Relaxed crystal structures

KNbTeO6 (Ima2), relaxed in HSE06:
{"group": "Ima2", "cell": {"a": 7.192, "b": 10.145, "c": 7.439}, "sites": [["Nb", "4b", 0.25, 0.7396, 0.015], ["Te", "4a", 0, 0, 0.2396], ["K", "4b", 0.25, 0.3682, 0.3138], ["O", "4b", 0.25, 0.6801, 0.2427], ["O", "4b", 0.25, 0.0719, 0.2361], ["O", "8c", 0.0563, 0.8767, 0.0567], ["O", "8c", 0.0553, 0.8768, 0.4221]]}
